Relaxed surfaces of K2VSbS3Se2 (Pnma)

Miller indices refer to the conventional cell with roughly a = 12.7 Å, b = 9.0 Å, c = 9.0 Å. A slab's termination, or an adsorbate's site, needn't be the most stable one. Unless it was free, the lattice is the bulk crystal's, which may come from another functional.

A (011) slab (16 K, 24 S, 8 Sb, 16 Se and 8 V atoms), relaxed in r2SCAN+rVV10:
72
Lattice="12.7428 0 0 0 12.6385 0 0 0 26.5642" pbc="T T F"
S 11.972 2.741 7.811
S 5.601 3.579 7.811
K 2.573 2.24 7.873
K 8.945 4.079 7.873
S 11.438 6.395 8.328
S 5.066 12.563 8.328
Sb 11.266 0.608 8.374
Se 8.596 0.731 8.373
Se 2.225 5.588 8.373
Sb 4.894 5.711 8.374
Se 7.947 7.1 9.104
Se 1.575 11.857 9.104
S 4.219 9.317 9.233
S 10.59 9.641 9.233
V 10.207 7.595 9.489
K 0.978 8.566 9.476
K 7.35 10.392 9.476
V 3.836 11.363 9.489
V 8.97 1.232 10.623
V 2.598 5.087 10.623
K 5.484 2.3 10.848
K 11.855 4.019 10.848
Se 11.202 0.676 11.024
S 2.281 3.036 10.995
S 8.652 3.283 10.995
Se 4.831 5.644 11.024
Se 10.541 7.033 11.747
Se 4.17 11.925 11.747
Sb 7.886 6.932 11.782
Sb 1.515 12.026 11.782
S 7.764 0.061 11.857
S 1.393 6.258 11.857
K 3.965 8.629 12.414
S 7.267 9.078 12.443
S 0.896 9.88 12.443
K 10.337 10.329 12.414
K 8.818 2.309 14.15
S 5.516 2.759 14.121
S 11.888 3.561 14.121
K 2.447 4.01 14.15
S 5.019 6.38 14.707
S 11.39 12.577 14.707
Sb 4.897 0.613 14.782
Se 2.242 0.713 14.817
Se 8.613 5.606 14.817
Sb 11.269 5.707 14.782
Se 1.581 6.995 15.54
Se 7.953 11.963 15.54
S 10.503 9.355 15.569
S 4.131 9.602 15.569
K 7.299 8.62 15.716
K 0.928 10.338 15.716
V 3.814 7.552 15.941
V 10.185 11.406 15.941
V 2.576 1.275 17.075
K 11.805 2.247 17.089
K 5.434 4.072 17.089
V 8.948 5.044 17.075
S 8.565 2.998 17.331
S 2.193 3.321 17.331
Se 4.837 0.781 17.46
Se 11.208 5.538 17.46
S 1.346 0.076 18.236
S 7.717 6.243 18.236
Sb 1.518 6.927 18.191
Se 4.187 7.051 18.191
Se 10.558 11.907 18.191
Sb 7.889 12.031 18.191
K 10.21 8.559 18.691
K 3.839 10.399 18.691
S 0.811 9.06 18.753
S 7.183 9.898 18.753

A (011) slab with H added as an adsorbate (1 H, 16 K, 24 S, 8 Sb, 16 Se and 8 V atoms, net moment 1 μB), relaxed in r2SCAN+rVV10 with the first 36 atoms held:
73
Lattice="0 12.6385 0 -12.7428 0 0 0 0 26.5642" pbc="T T F"
K -10.17 2.24 6.623
S -0.771 2.741 6.561
S -7.142 3.579 6.561
K -3.798 4.079 6.623
Sb -1.477 0.608 7.124
Se -4.146 0.731 7.123
Se -10.518 5.588 7.123
Sb -7.848 5.711 7.124
S -1.305 6.395 7.078
S -7.677 12.563 7.078
Se -4.796 7.1 7.854
Se -11.167 11.857 7.854
S -8.524 9.317 7.983
S -2.153 9.641 7.983
V -2.536 7.595 8.239
K -11.764 8.566 8.226
K -5.393 10.392 8.226
V -8.907 11.363 8.239
V -3.773 1.232 9.373
V -10.145 5.087 9.373
K -7.259 2.3 9.598
K -0.887 4.019 9.598
S -10.462 3.036 9.745
S -4.091 3.283 9.745
Se -1.541 0.676 9.774
Se -7.912 5.644 9.774
Sb -4.857 6.932 10.532
Se -2.201 7.033 10.497
Se -8.573 11.925 10.497
Sb -11.228 12.026 10.532
S -4.978 0.061 10.607
S -11.35 6.258 10.607
K -8.778 8.629 11.164
S -5.476 9.078 11.193
S -11.847 9.88 11.193
K -2.406 10.329 11.164
K -3.944 2.23 12.923
S -7.243 2.756 12.89
S -0.873 3.585 12.854
K -10.321 4.016 12.892
S -1.443 12.63 13.427
Sb -7.885 0.614 13.546
Sb -1.514 5.713 13.523
S -7.756 6.39 13.475
Se -10.553 0.739 13.564
Se -4.17 5.548 13.577
Se -11.193 7.013 14.281
S -2.312 9.274 14.316
S -8.632 9.616 14.328
K -5.449 8.585 14.378
K -11.895 10.36 14.417
Se -4.938 11.972 14.564
V -8.962 7.568 14.7
V -2.58 11.359 14.673
V -10.229 1.301 15.819
K -0.992 2.2 15.795
K -7.362 4.082 15.837
V -3.835 5.035 15.84
S -4.234 2.988 16.132
S -10.603 3.35 16.077
Se -7.979 0.787 16.223
Se -1.574 5.505 16.209
Sb -11.271 6.918 16.925
S -11.471 0.101 16.974
S -5.045 6.288 16.978
Se -8.602 7.076 16.959
Se -2.303 11.925 17.052
Sb -4.813 12.445 17.073
K -2.486 8.553 17.367
K -9.13 10.456 17.389
S -12.003 9.042 17.502
S -5.702 10.11 17.542
H -5.556 10.14 18.881

A (011) slab with H added as an adsorbate (1 H, 16 K, 24 S, 8 Sb, 16 Se and 8 V atoms, net moment 1 μB), relaxed in r2SCAN+rVV10 with the first 36 atoms held:
73
Lattice="0 12.6385 0 -12.7428 0 0 0 0 26.5642" pbc="T T F"
K -10.17 2.24 6.623
S -0.771 2.741 6.561
S -7.142 3.579 6.561
K -3.798 4.079 6.623
Sb -1.477 0.608 7.124
Se -4.146 0.731 7.123
Se -10.518 5.588 7.123
Sb -7.848 5.711 7.124
S -1.305 6.395 7.078
S -7.677 12.563 7.078
Se -4.796 7.1 7.854
Se -11.167 11.857 7.854
S -8.524 9.317 7.983
S -2.153 9.641 7.983
V -2.536 7.595 8.239
K -11.764 8.566 8.226
K -5.393 10.392 8.226
V -8.907 11.363 8.239
V -3.773 1.232 9.373
V -10.145 5.087 9.373
K -7.259 2.3 9.598
K -0.887 4.019 9.598
S -10.462 3.036 9.745
S -4.091 3.283 9.745
Se -1.541 0.676 9.774
Se -7.912 5.644 9.774
Sb -4.857 6.932 10.532
Se -2.201 7.033 10.497
Se -8.573 11.925 10.497
Sb -11.228 12.026 10.532
S -4.978 0.061 10.607
S -11.35 6.258 10.607
K -8.778 8.629 11.164
S -5.476 9.078 11.193
S -11.847 9.88 11.193
K -2.406 10.329 11.164
S -7.258 2.77 12.849
K -3.951 2.414 12.908
S -0.932 3.664 12.892
K -10.364 4.003 12.895
S -7.719 6.401 13.44
S -1.322 12.6 13.443
Sb -7.852 0.618 13.512
Se -10.503 0.703 13.575
Sb -1.528 5.824 13.582
Se -4.166 5.681 13.793
Se -11.151 6.99 14.293
K -5.467 8.746 14.331
S -2.234 9.39 14.317
S -8.621 9.619 14.312
Se -4.761 12.019 14.275
K -11.802 10.332 14.463
V -8.921 7.562 14.683
V -2.531 11.444 14.68
V -10.144 1.27 15.829
K -0.898 2.28 15.813
K -7.304 4.072 15.781
V -3.777 4.967 16.037
S -4.147 2.901 16.136
S -10.513 3.318 16.086
Se -7.881 0.773 16.193
Se -1.489 5.552 16.253
Sb -11.205 6.916 16.937
Se -8.533 7.048 16.927
Se -2.153 11.939 16.934
Sb -4.816 11.993 16.914
S -11.371 0.079 17.001
H -5.204 7.335 17.059
S -5.486 9.818 17.423
K -8.877 10.387 17.432
S -5.096 6.057 17.507
K -2.367 8.62 17.466
S -11.881 9.063 17.504

A (011) slab with H added as an adsorbate (1 H, 16 K, 24 S, 8 Sb, 16 Se and 8 V atoms, net moment 1 μB), relaxed in r2SCAN+rVV10 with the first 36 atoms held:
73
Lattice="0 12.6385 0 -12.7428 0 0 0 0 26.5642" pbc="T T F"
K -10.17 2.24 6.623
S -0.771 2.741 6.561
S -7.142 3.579 6.561
K -3.798 4.079 6.623
Sb -1.477 0.608 7.124
Se -4.146 0.731 7.123
Se -10.518 5.588 7.123
Sb -7.848 5.711 7.124
S -1.305 6.395 7.078
S -7.677 12.563 7.078
Se -4.796 7.1 7.854
Se -11.167 11.857 7.854
S -8.524 9.317 7.983
S -2.153 9.641 7.983
V -2.536 7.595 8.239
K -11.764 8.566 8.226
K -5.393 10.392 8.226
V -8.907 11.363 8.239
V -3.773 1.232 9.373
V -10.145 5.087 9.373
K -7.259 2.3 9.598
K -0.887 4.019 9.598
S -10.462 3.036 9.745
S -4.091 3.283 9.745
Se -1.541 0.676 9.774
Se -7.912 5.644 9.774
Sb -4.857 6.932 10.532
Se -2.201 7.033 10.497
Se -8.573 11.925 10.497
Sb -11.228 12.026 10.532
S -4.978 0.061 10.607
S -11.35 6.258 10.607
K -8.778 8.629 11.164
S -5.476 9.078 11.193
S -11.847 9.88 11.193
K -2.406 10.329 11.164
S -7.224 2.665 12.81
K -3.905 2.289 12.889
S -0.835 3.577 12.874
K -10.289 4.064 12.909
S -7.761 6.292 13.417
Sb -7.9 0.554 13.518
Sb -1.465 5.725 13.515
S -1.382 12.572 13.468
Se -10.548 0.761 13.619
Se -4.139 5.584 13.567
S -2.282 9.352 14.327
Se -4.83 11.956 14.29
K -5.493 8.597 14.443
K -11.837 10.32 14.449
Se -11.282 6.973 14.458
S -8.649 9.61 14.461
V -8.951 7.517 14.647
V -2.597 11.402 14.694
K -7.169 3.981 15.652
K -0.917 2.26 15.825
V -3.797 5.029 15.819
V -10.147 1.347 15.861
S -4.126 2.971 16.078
S -10.445 3.415 16.123
Se -7.907 0.779 16.203
Se -1.546 5.556 16.2
Se -2.235 11.902 16.947
Sb -4.904 12.024 16.937
H -9.082 5.477 17.008
S -5.063 6.2 16.975
S -11.391 0.195 17.057
Se -8.718 6.911 17.092
Sb -11.55 6.967 17.062
K -2.644 8.577 17.448
S -12.054 9.179 17.514
S -5.644 9.901 17.507
K -9.021 10.506 17.5

A (011) slab with H added as an adsorbate (1 H, 16 K, 24 S, 8 Sb, 16 Se and 8 V atoms, net moment 1 μB), relaxed in r2SCAN+rVV10 with the first 36 atoms held:
73
Lattice="0 12.6385 0 -12.7428 0 0 0 0 26.5642" pbc="T T F"
K -10.17 2.24 6.623
S -0.771 2.741 6.561
S -7.142 3.579 6.561
K -3.798 4.079 6.623
Sb -1.477 0.608 7.124
Se -4.146 0.731 7.123
Se -10.518 5.588 7.123
Sb -7.848 5.711 7.124
S -1.305 6.395 7.078
S -7.677 12.563 7.078
Se -4.796 7.1 7.854
Se -11.167 11.857 7.854
S -8.524 9.317 7.983
S -2.153 9.641 7.983
V -2.536 7.595 8.239
K -11.764 8.566 8.226
K -5.393 10.392 8.226
V -8.907 11.363 8.239
V -3.773 1.232 9.373
V -10.145 5.087 9.373
K -7.259 2.3 9.598
K -0.887 4.019 9.598
S -10.462 3.036 9.745
S -4.091 3.283 9.745
Se -1.541 0.676 9.774
Se -7.912 5.644 9.774
Sb -4.857 6.932 10.532
Se -2.201 7.033 10.497
Se -8.573 11.925 10.497
Sb -11.228 12.026 10.532
S -4.978 0.061 10.607
S -11.35 6.258 10.607
K -8.778 8.629 11.164
S -5.476 9.078 11.193
S -11.847 9.88 11.193
K -2.406 10.329 11.164
S -7.297 2.76 12.835
K -3.95 2.3 12.91
S -0.872 3.565 12.857
K -10.328 4.048 12.894
Sb -8.002 0.614 13.399
S -7.729 6.397 13.448
S -1.414 12.583 13.438
Se -10.57 0.79 13.476
Sb -1.489 5.708 13.523
Se -4.144 5.609 13.577
Se -11.171 7.011 14.288
S -2.284 9.362 14.306
S -8.62 9.618 14.326
Se -4.838 11.999 14.385
K -5.453 8.637 14.486
K -11.834 10.364 14.455
V -8.937 7.563 14.685
V -2.594 11.412 14.698
V -10.058 1.266 15.792
K -0.89 2.226 15.807
K -7.277 4.097 15.818
V -3.785 5.038 15.831
S -4.157 2.993 16.09
S -10.5 3.297 16.07
Se -1.523 5.53 16.201
Se -7.828 0.889 16.758
S -11.343 0.03 16.864
Sb -11.229 6.922 16.937
Se -8.557 7.042 16.93
Se -2.14 11.887 16.936
S -5.011 6.232 17.005
Sb -4.817 12.019 17.029
K -2.521 8.552 17.434
S -11.933 9.049 17.512
K -8.891 10.361 17.469
S -5.532 9.877 17.555
H -8.171 1.227 18.16

A (011) slab (16 K, 24 S, 8 Sb, 16 Se and 8 V atoms), relaxed in r2SCAN+rVV10 with the first 36 atoms held:
72
Lattice="0 12.6385 0 -12.7428 0 0 0 0 26.5642" pbc="T T F"
K -10.17 2.24 6.623
S -0.771 2.741 6.561
S -7.142 3.579 6.561
K -3.798 4.079 6.623
Sb -1.477 0.608 7.124
Se -4.146 0.731 7.123
Se -10.518 5.588 7.123
Sb -7.848 5.711 7.124
S -1.305 6.395 7.078
S -7.677 12.563 7.078
Se -4.796 7.1 7.854
Se -11.167 11.857 7.854
S -8.524 9.317 7.983
S -2.153 9.641 7.983
V -2.536 7.595 8.239
K -11.764 8.566 8.226
K -5.393 10.392 8.226
V -8.907 11.363 8.239
V -3.773 1.232 9.373
V -10.145 5.087 9.373
K -7.259 2.3 9.598
K -0.887 4.019 9.598
S -10.462 3.036 9.745
S -4.091 3.283 9.745
Se -1.541 0.676 9.774
Se -7.912 5.644 9.774
Sb -4.857 6.932 10.532
Se -2.201 7.033 10.497
Se -8.573 11.925 10.497
Sb -11.228 12.026 10.532
S -4.978 0.061 10.607
S -11.35 6.258 10.607
K -8.778 8.629 11.164
S -5.476 9.078 11.193
S -11.847 9.88 11.193
K -2.406 10.329 11.164
K -3.934 2.321 12.892
S -7.233 2.763 12.87
S -0.861 3.567 12.868
K -10.304 4.009 12.898
Sb -7.851 0.615 13.523
Sb -1.48 5.712 13.528
S -7.723 6.38 13.458
S -1.359 12.595 13.453
Se -10.508 0.714 13.565
Se -4.136 5.618 13.565
Se -11.168 6.999 14.278
S -2.254 9.373 14.32
S -8.612 9.602 14.32
Se -4.802 11.987 14.297
K -5.447 8.633 14.466
K -11.818 10.342 14.467
V -8.934 7.55 14.686
V -2.567 11.427 14.687
V -10.169 1.271 15.821
K -0.937 2.256 15.834
K -7.314 4.069 15.837
V -3.802 5.048 15.819
S -4.179 3.001 16.073
S -10.545 3.318 16.083
Se -7.909 0.768 16.201
Se -1.544 5.547 16.206
Sb -11.242 6.928 16.927
Se -8.57 7.043 16.938
Se -2.194 11.924 16.939
Sb -4.866 12.045 16.945
S -11.399 0.071 16.982
S -5.036 6.243 16.984
K -2.548 8.577 17.44
K -8.913 10.385 17.444
S -11.945 9.058 17.499
S -5.573 9.913 17.511

A (011) slab (16 K, 24 S, 8 Sb, 16 Se and 8 V atoms), relaxed in HSE06+D4 with the first 36 atoms held:
72
Lattice="0 12.6385 0 -12.7428 0 0 0 0 26.5642" pbc="T T F"
K -10.17 2.24 6.623
S -0.771 2.741 6.561
S -7.142 3.579 6.561
K -3.798 4.079 6.623
Sb -1.477 0.608 7.124
Se -4.146 0.731 7.123
Se -10.518 5.588 7.123
Sb -7.848 5.711 7.124
S -1.305 6.395 7.078
S -7.677 12.563 7.078
Se -4.796 7.1 7.854
Se -11.167 11.857 7.854
S -8.524 9.317 7.983
S -2.153 9.641 7.983
V -2.536 7.595 8.239
K -11.764 8.566 8.226
K -5.393 10.392 8.226
V -8.907 11.363 8.239
V -3.773 1.232 9.373
V -10.145 5.087 9.373
K -7.259 2.3 9.598
K -0.887 4.019 9.598
S -10.462 3.036 9.745
S -4.091 3.283 9.745
Se -1.541 0.676 9.774
Se -7.912 5.644 9.774
Sb -4.857 6.932 10.532
Se -2.201 7.033 10.497
Se -8.573 11.925 10.497
Sb -11.228 12.026 10.532
S -4.978 0.061 10.607
S -11.35 6.258 10.607
K -8.778 8.629 11.164
S -5.476 9.078 11.193
S -11.847 9.88 11.193
K -2.406 10.329 11.164
K -3.992 2.348 12.888
S -7.296 2.729 12.881
S -0.925 3.59 12.881
K -10.364 3.971 12.888
Sb -7.905 0.587 13.539
Sb -1.534 5.732 13.539
S -7.766 6.382 13.465
S -1.394 12.575 13.465
Se -10.543 0.684 13.56
Se -4.172 5.635 13.56
Se -11.193 6.973 14.26
S -2.286 9.397 14.328
S -8.657 9.561 14.328
Se -4.821 11.985 14.26
K -5.479 8.65 14.444
K -11.85 10.308 14.444
V -8.973 7.529 14.68
V -2.601 11.429 14.68
V -10.204 1.258 15.805
K -0.975 2.277 15.83
K -7.347 4.042 15.83
V -3.833 5.061 15.805
S -4.206 3.034 16.06
S -10.578 3.285 16.06
Se -7.955 0.757 16.198
Se -1.584 5.562 16.198
Sb -11.257 6.898 16.891
Se -8.606 7.011 16.918
Se -2.234 11.947 16.918
Sb -4.886 12.06 16.891
S -11.43 0.09 16.963
S -5.058 6.229 16.963
K -2.551 8.595 17.469
S -11.944 9.03 17.464
S -5.573 9.928 17.464
K -8.923 10.363 17.469

A (011) slab with H added as an adsorbate (1 H, 16 K, 24 S, 8 Sb, 16 Se and 8 V atoms, net moment 1 μB), relaxed in HSE06+D4 with the first 36 atoms held:
73
Lattice="0 12.6385 0 -12.7428 0 0 0 0 26.5642" pbc="T T F"
K -10.17 2.24 6.623
S -0.771 2.741 6.561
S -7.142 3.579 6.561
K -3.798 4.079 6.623
Sb -1.477 0.608 7.124
Se -4.146 0.731 7.123
Se -10.518 5.588 7.123
Sb -7.848 5.711 7.124
S -1.305 6.395 7.078
S -7.677 12.563 7.078
Se -4.796 7.1 7.854
Se -11.167 11.857 7.854
S -8.524 9.317 7.983
S -2.153 9.641 7.983
V -2.536 7.595 8.239
K -11.764 8.566 8.226
K -5.393 10.392 8.226
V -8.907 11.363 8.239
V -3.773 1.232 9.373
V -10.145 5.087 9.373
K -7.259 2.3 9.598
K -0.887 4.019 9.598
S -10.462 3.036 9.745
S -4.091 3.283 9.745
Se -1.541 0.676 9.774
Se -7.912 5.644 9.774
Sb -4.857 6.932 10.532
Se -2.201 7.033 10.497
Se -8.573 11.925 10.497
Sb -11.228 12.026 10.532
S -4.978 0.061 10.607
S -11.35 6.258 10.607
K -8.778 8.629 11.164
S -5.476 9.078 11.193
S -11.847 9.88 11.193
K -2.406 10.329 11.164
K -3.983 2.254 12.917
S -7.297 2.727 12.9
S -0.916 3.617 12.862
K -10.368 3.984 12.883
S -1.486 0.004 13.435
Sb -1.544 5.743 13.526
S -7.782 6.399 13.492
Sb -7.933 0.592 13.557
Se -10.583 0.718 13.564
Se -4.184 5.576 13.559
Se -11.202 7 14.263
S -2.347 9.306 14.336
S -8.661 9.586 14.342
K -5.463 8.606 14.351
K -11.931 10.337 14.398
Se -4.977 11.984 14.56
V -8.986 7.557 14.701
V -2.611 11.382 14.676
V -10.25 1.294 15.804
K -1.015 2.227 15.781
K -7.382 4.064 15.828
V -3.846 5.071 15.813
S -4.252 3.05 16.119
S -10.618 3.322 16.059
Se -8.011 0.779 16.212
Se -1.595 5.529 16.192
S -5.045 6.309 16.94
Sb -11.282 6.894 16.888
Se -8.632 7.054 16.946
S -11.48 0.126 16.964
Se -2.33 11.965 17.048
Sb -4.827 12.477 17.045
K -2.473 8.585 17.376
K -9.151 10.451 17.411
S -11.997 9.02 17.466
S -5.699 10.169 17.585
H -5.543 10.259 18.917
